Relaxed structures from a DFT study of the 180° domain wall on (11-20) in wurtzite Al0.917Mg0.042Hf0.042N

They can include metastable forms and reference structures, such as a clean host or a free molecule. Learned potentials proposed many of the starting structures, and made any amorphous part.

The alloy with the wall at one place (Al110Hf5Mg5N120), relaxed in r2SCAN+rVV10:
240
Lattice="9.9929 0 0 0 10.8563 0 0.0241 2.7423 23.5831" pbc="T T T"
N 0.372 10.139 0.721
N 2.83 3.002 0.807
Al 4.733 2.985 0.836
N 7.819 2.955 0.838
Al 9.749 3.003 0.821
N 0.32 4.783 0.777
Al 2.244 4.763 0.821
N 2.874 8.417 0.799
Al 4.764 8.446 0.848
Al 9.783 8.438 0.775
Al 2.255 10.202 0.81
N 5.314 10.208 0.83
Al 7.214 4.694 0.877
N 5.311 4.759 0.867
Al 7.23 10.256 0.885
N 7.831 8.473 0.952
N 0.4 7.426 2.221
Mg 9.751 0.335 2.34
Al 9.737 5.648 2.323
Al 2.298 7.479 2.317
N 2.827 0.284 2.357
Al 4.735 0.28 2.37
N 7.71 0.287 2.41
Al 2.232 2.106 2.36
N 5.313 2.078 2.368
Al 7.218 2.069 2.386
N 0.384 2.237 2.368
N 2.836 5.684 2.364
Al 4.726 5.683 2.369
N 7.831 5.707 2.361
N 5.304 7.494 2.364
Al 7.184 7.488 2.42
N 2.835 2.998 3.938
Al 4.733 2.987 3.915
N 7.833 3.003 3.926
Al 9.745 3.011 3.927
N 0.328 4.839 3.941
Al 2.233 4.792 3.936
N 5.336 4.777 3.895
Al 7.238 4.79 3.938
N 2.762 8.397 3.928
Al 4.712 8.399 3.944
Hf 9.811 8.41 3.937
N 5.271 10.21 3.947
N 7.758 8.424 3.962
Al 2.296 10.268 3.958
Al 7.179 10.262 3.952
N 0.422 10.292 4.057
N 5.337 2.092 5.45
Al 4.74 5.685 5.425
N 5.327 7.438 5.406
N 0.341 2.125 5.509
Al 2.243 2.096 5.499
Al 7.241 2.087 5.476
N 2.83 5.684 5.507
N 7.84 5.709 5.487
Al 9.729 5.664 5.533
Al 7.187 7.498 5.537
N 7.84 11.146 5.488
N 2.844 11.157 5.525
Al 4.744 11.157 5.514
Al 9.738 11.187 5.547
N 0.358 7.44 5.63
Al 2.278 7.498 5.562
N 5.386 4.73 6.928
Al 4.745 2.946 7.012
N 7.839 2.975 7.028
Al 7.291 4.77 7.027
N 2.838 3.003 7.067
Al 9.734 2.977 7.084
N 0.304 4.787 7.098
Al 2.201 4.783 7.057
N 2.704 8.437 7.093
N 7.824 8.444 7.053
Al 9.741 8.448 7.134
Mg 4.748 8.497 7.051
Al 2.228 10.243 7.083
N 0.313 10.26 7.097
Al 7.24 10.276 7.073
N 5.384 10.396 7.062
N 0.356 2.091 8.636
Al 2.246 2.089 8.634
N 5.326 2.139 8.61
Al 7.248 2.111 8.616
N 2.75 5.717 8.639
Hf 4.809 5.698 8.633
N 7.763 5.72 8.613
Al 2.184 7.562 8.649
Al 7.284 7.566 8.641
N 2.843 11.152 8.641
Al 4.759 11.167 8.621
N 7.837 11.159 8.643
Al 9.706 5.713 8.657
N 0.285 7.515 8.68
N 5.408 7.579 8.738
Al 9.734 11.152 8.664
N 7.893 3.075 10.059
N 2.805 3.013 10.205
Al 4.712 2.957 10.181
Al 9.743 3.008 10.185
N 0.317 4.827 10.218
Al 2.196 4.807 10.236
Al 7.297 4.799 10.233
N 2.83 8.427 10.208
N 7.846 8.428 10.186
Al 9.732 8.442 10.241
Al 4.739 8.473 10.225
N 0.355 10.237 10.2
Al 2.244 10.241 10.195
N 5.333 10.246 10.18
Al 7.253 10.231 10.203
N 5.365 4.743 10.344
N 5.256 2.004 11.653
Mg 7.323 2.066 11.691
N 7.889 11.032 11.743
Al 4.719 11.095 11.736
N 0.306 2.107 11.788
Al 2.227 2.084 11.785
N 2.827 5.721 11.778
N 7.849 5.74 11.777
Al 9.742 5.74 11.791
Al 4.724 5.79 11.808
N 0.352 7.527 11.78
Al 2.236 7.538 11.789
N 5.333 7.557 11.765
Al 7.248 7.556 11.765
N 2.816 11.138 11.768
Al 9.734 11.122 11.774
N 7.841 8.475 13.234
N 2.851 3.002 13.348
Al 9.662 3.032 13.324
N 0.312 4.791 13.325
Al 2.237 4.79 13.33
N 5.344 4.972 13.336
N 2.85 8.447 13.315
Al 9.722 8.449 13.325
Al 4.769 8.456 13.323
N 0.338 10.23 13.318
Al 2.238 10.208 13.306
N 5.332 10.241 13.29
Al 7.28 10.209 13.269
Hf 4.972 3.002 13.35
N 7.69 3.06 13.434
Al 7.305 4.879 13.364
N 9.969 7.541 14.937
Al 5.443 11.087 14.944
Al 0.414 11.167 14.944
Al 2.899 2.059 15.013
Al 7.907 2.078 15.018
N 9.826 2.092 14.968
N 7.329 5.64 15.031
N 2.36 5.711 14.964
Al 0.421 5.762 14.972
Al 5.467 5.787 15.026
Al 2.905 7.506 14.963
N 4.852 7.527 14.955
Mg 7.875 7.54 15.008
N 7.35 11.143 14.971
N 2.333 11.159 14.953
N 4.845 1.995 15.142
N 4.765 10.148 16.404
Al 0.434 3.026 16.491
N 2.33 3.019 16.514
Al 2.936 4.825 16.509
N 4.832 4.809 16.514
Al 7.945 4.819 16.532
N 9.845 4.813 16.52
Al 0.448 8.418 16.486
N 2.336 8.426 16.52
Al 5.433 8.374 16.516
Al 2.879 10.206 16.465
Al 7.982 10.226 16.491
N 9.874 10.247 16.51
N 7.347 2.998 16.574
Al 5.461 3.061 16.568
N 7.288 8.532 16.671
N 4.795 7.463 17.995
Al 7.994 2.143 18.107
N 9.887 2.117 18.081
Al 2.889 2.154 18.092
N 4.799 2.246 18.134
Al 0.441 5.724 18.076
N 2.338 5.704 18.085
Al 5.431 5.733 18.084
N 7.346 5.735 18.099
Al 2.939 7.514 18.07
N 9.86 7.525 18.069
Al 7.943 7.556 18.109
Al 0.471 11.161 18.059
N 2.404 11.162 18.067
Hf 5.389 11.153 18.061
N 7.447 11.184 18.076
Al 0.453 3.032 19.643
N 7.351 3.042 19.644
Al 7.943 4.84 19.64
N 9.846 4.823 19.649
Al 0.437 8.414 19.634
Al 8.019 10.225 19.606
N 9.919 10.264 19.64
N 2.347 3.023 19.666
Al 5.445 3.082 19.696
Al 2.941 4.836 19.651
N 4.847 4.849 19.674
N 2.348 8.419 19.656
Mg 5.438 8.37 19.683
N 7.501 8.451 19.709
Al 2.88 10.227 19.668
N 4.753 10.302 19.741
N 7.307 11.248 21.059
Al 0.457 5.704 21.224
N 2.341 5.712 21.222
N 7.355 5.689 21.221
Al 2.942 7.508 21.227
Al 7.983 7.462 21.201
N 9.881 7.506 21.225
Al 0.471 11.179 21.202
N 2.365 11.169 21.247
Al 5.402 11.21 21.2
Al 2.949 12.985 21.224
N 4.846 12.992 21.233
Al 7.957 13.022 21.191
N 9.85 12.965 21.193
Al 5.446 5.714 21.255
N 4.787 7.434 21.346
Al 0.464 3.022 22.742
Al 0.468 8.445 22.733
N 9.816 10.22 22.713
N 2.387 3.036 22.752
Al 5.439 3.027 22.78
N 7.366 2.993 22.771
Al 2.956 4.804 22.753
N 4.879 4.785 22.787
Al 7.941 4.78 22.768
N 9.857 4.792 22.76
N 7.33 8.262 22.778
Al 5.383 8.353 22.787
N 2.385 8.477 22.768
Al 2.994 10.23 22.752
N 5.024 10.233 22.788
Hf 7.738 10.22 22.762
